Relaxed structures: P-3m1 MgCl2(0001) on P-3m1 CaZn2As2(0001)

4 cells of MgCl2(0001) on 3 of CaZn2As2(0001), with [2-1-10] along [1-100]; the film is strained by −1.0% and −1.0% in the plane and +1.3% along its normal. The learned potential PET-MAD placed the film on the substrate, for up to three pairs of terminations. DFT then relaxed up to 6 Å on each side of the interface, with the rest of the substrate held and the rest of the film rigid, and the same atoms of each slab alone.

The interface (24 As, 12 Ca, 32 Cl, 16 Mg and 24 Zn atoms), relaxed in r2SCAN+rVV10:
108
Lattice="0 7.1596 0 -6.2004 -3.5798 0 0 0 64" pbc="T T F"
Zn -4.133 -2.385 7.482
Zn -2.067 1.195 7.482
Zn 0 4.774 7.482
As -2.07 -1.192 7.856
As -4.136 2.387 7.856
As -0.003 2.387 7.856
Ca -6.198 -3.575 9.796
Ca -4.131 0.005 9.796
Ca -2.064 3.585 9.796
As -4.134 -2.386 11.597
As -2.067 1.194 11.597
As 0 4.773 11.597
Zn -2.067 -1.193 12.364
Zn -4.134 2.386 12.364
Zn 0 2.386 12.364
Zn -4.134 -2.386 14.178
Zn -2.067 1.193 14.178
Zn 0 4.773 14.178
As -2.067 -1.193 14.95
As -4.134 2.386 14.95
As 0 2.386 14.95
Ca -4.134 0 16.753
Ca 0 0 16.753
Ca -2.067 3.58 16.753
As -4.134 -2.386 18.555
As -2.067 1.193 18.555
As 0 4.773 18.555
Zn -2.067 -1.193 19.327
Zn -4.134 2.386 19.327
Zn 0 2.386 19.327
Zn -4.134 -2.386 21.141
Zn -2.067 1.193 21.141
Zn 0 4.773 21.141
As -2.067 -1.193 21.913
As -4.134 2.386 21.913
As 0 2.386 21.913
Ca -4.134 0 23.715
Ca 0 0 23.715
Ca -2.067 3.58 23.715
As -4.134 -2.386 25.517
As -2.067 1.193 25.517
As 0 4.773 25.517
Zn -2.067 -1.193 26.29
Zn -4.134 2.386 26.29
Zn 0 2.386 26.29
Zn -4.134 -2.386 28.104
Zn -2.067 1.193 28.104
Zn 0 4.773 28.104
As -2.067 -1.194 28.868
As -4.133 2.386 28.869
As 0 2.386 28.865
Ca -4.138 -0.003 30.659
Ca 0 0.004 30.659
Ca -2.062 3.577 30.659
As -4.138 -2.385 32.583
As -2.063 1.195 32.583
As -0.001 4.769 32.584
Zn -4.133 2.386 32.954
Zn 0 2.386 32.999
Zn -2.067 5.965 32.956
Cl -3.126 0.632 36.203
Cl -0.01 2.427 36.176
Cl -3.097 4.208 36.203
Cl -0.007 6.026 36.202
Mg -4.14 -1.157 37.576
Mg -1.049 0.638 37.576
Mg -4.143 2.428 37.592
Mg -1.04 4.225 37.574
Cl -5.178 -2.934 38.961
Cl -2.077 -1.151 38.963
Cl -5.184 0.632 38.961
Cl -2.067 2.427 38.962
Cl -3.112 0.64 42.058
Cl -0.012 2.43 42.058
Cl -3.112 4.22 42.058
Cl -0.012 6.01 42.058
Mg -4.146 -1.15 43.439
Mg -1.045 0.64 43.439
Mg -4.146 2.43 43.439
Mg -1.045 4.22 43.439
Cl -5.179 -2.941 44.819
Cl -2.079 -1.151 44.819
Cl -5.179 0.639 44.819
Cl -2.079 2.429 44.819
Cl -3.112 0.64 47.978
Cl -0.012 2.43 47.978
Cl -3.112 4.22 47.978
Cl -0.012 6.01 47.978
Mg -4.146 -1.15 49.359
Mg -1.045 0.64 49.359
Mg -4.146 2.43 49.359
Mg -1.045 4.22 49.359
Cl -5.179 -2.941 50.739
Cl -2.079 -1.151 50.739
Cl -5.179 0.639 50.739
Cl -2.079 2.429 50.739
Cl -3.12 0.635 53.842
Cl -0.02 2.425 53.842
Cl -3.12 4.215 53.842
Cl -0.02 6.004 53.842
Mg -4.155 -1.156 55.218
Mg -1.054 0.634 55.218
Mg -4.155 2.424 55.218
Mg -1.054 4.214 55.218
Cl -5.186 -2.945 56.607
Cl -2.086 -1.155 56.607
Cl -5.186 0.634 56.607
Cl -2.086 2.424 56.607

The strained slab of P-3m1 MgCl2(0001) alone (32 Cl and 16 Mg atoms), relaxed in r2SCAN+rVV10:
48
Lattice="0 7.1596 0 -6.2004 -3.5798 0 0 0 33.6" pbc="T T F"
Cl -3.111 0.648 6.599
Cl -0.012 2.438 6.598
Cl -3.112 4.228 6.598
Cl -0.011 6.017 6.598
Mg -4.145 -1.14 7.986
Mg -1.046 0.65 7.988
Mg -4.145 2.44 7.987
Mg -1.046 4.229 7.988
Cl -5.179 -2.932 9.364
Cl -2.079 -1.142 9.365
Cl -5.179 0.647 9.364
Cl -2.077 2.438 9.367
Cl -3.114 0.643 12.453
Cl -0.013 2.433 12.453
Cl -3.114 4.223 12.453
Cl -0.013 6.012 12.453
Mg -4.147 -1.148 13.834
Mg -1.047 0.642 13.834
Mg -4.147 2.432 13.834
Mg -1.047 4.222 13.834
Cl -5.181 -2.938 15.214
Cl -2.081 -1.148 15.214
Cl -5.181 0.642 15.214
Cl -2.081 2.432 15.214
Cl -3.114 0.643 18.373
Cl -0.013 2.433 18.373
Cl -3.114 4.223 18.373
Cl -0.013 6.012 18.373
Mg -4.147 -1.148 19.754
Mg -1.047 0.642 19.754
Mg -4.147 2.432 19.754
Mg -1.047 4.222 19.754
Cl -5.181 -2.938 21.134
Cl -2.081 -1.148 21.134
Cl -5.181 0.642 21.134
Cl -2.081 2.432 21.134
Cl -3.121 0.637 24.236
Cl -0.021 2.427 24.236
Cl -3.121 4.217 24.236
Cl -0.021 6.007 24.236
Mg -4.156 -1.153 25.613
Mg -1.056 0.637 25.613
Mg -4.156 2.427 25.613
Mg -1.056 4.217 25.613
Cl -5.187 -2.943 27.002
Cl -2.087 -1.153 27.002
Cl -5.187 0.637 27.002
Cl -2.087 2.427 27.002
